Relaxed point defects in ZrBiPd (F-43m)

Each is one defect in a periodic cell, named by the atoms that it adds and removes. Nearby atoms may have rearranged, and its site needn't be the most stable one. Unless it was free, the lattice is the bulk crystal's, which may come from another functional.

One Zr vacancy (Bi16Pd16Zr15), relaxed in r2SCAN:
47
Lattice="-6.5072 6.5072 -6.5072 6.5072 6.5072 -6.5072 6.5072 -6.5072 -6.5072" pbc="T T T"
Zr 3.275 3.275 -12.982
Bi 6.507 3.254 -13.014
Bi 3.254 6.507 -13.014
Pd 8.182 1.582 -11.432
Pd 1.582 8.182 -11.432
Pd 1.727 1.727 -11.288
Pd 4.925 4.925 -11.34
Bi 0 0 -9.92
Bi 6.507 0 -9.761
Zr 6.539 3.232 -9.782
Bi 0 6.507 -9.761
Zr 3.232 6.539 -9.782
Zr 3.275 0.032 -9.739
Zr 9.739 -0.032 -9.739
Zr 0.032 3.275 -9.739
Bi 3.309 3.309 -9.706
Zr -0.032 9.739 -9.739
Pd 1.582 -1.582 -8.182
Pd -1.582 1.582 -8.182
Pd 8.089 -1.675 -8.089
Pd 4.925 1.675 -8.089
Pd 1.675 4.925 -8.089
Pd -1.675 8.089 -8.089
Bi 6.507 -3.413 -6.507
Zr 3.232 -3.232 -6.539
Zr 0 0 -6.507
Bi 3.254 0 -6.507
Zr 6.507 0 -6.507
Zr -3.232 3.232 -6.539
Zr 3.232 3.232 -6.475
Bi 0 3.254 -6.507
Bi 6.507 3.413 -6.507
Bi -3.413 6.507 -6.507
Zr 0 6.507 -6.507
Bi 3.413 6.507 -6.507
Pd 4.925 -1.675 -4.925
Pd -1.675 4.925 -4.925
Pd 1.582 1.582 -4.832
Pd 4.78 4.78 -4.78
Bi 3.309 -3.309 -3.309
Zr 3.275 -0.032 -3.275
Bi -3.309 3.309 -3.309
Zr -0.032 3.275 -3.275
Bi 3.199 3.199 -3.199
Bi 0 0 -3.094
Pd 1.727 -1.727 -1.727
Pd -1.727 1.727 -1.727
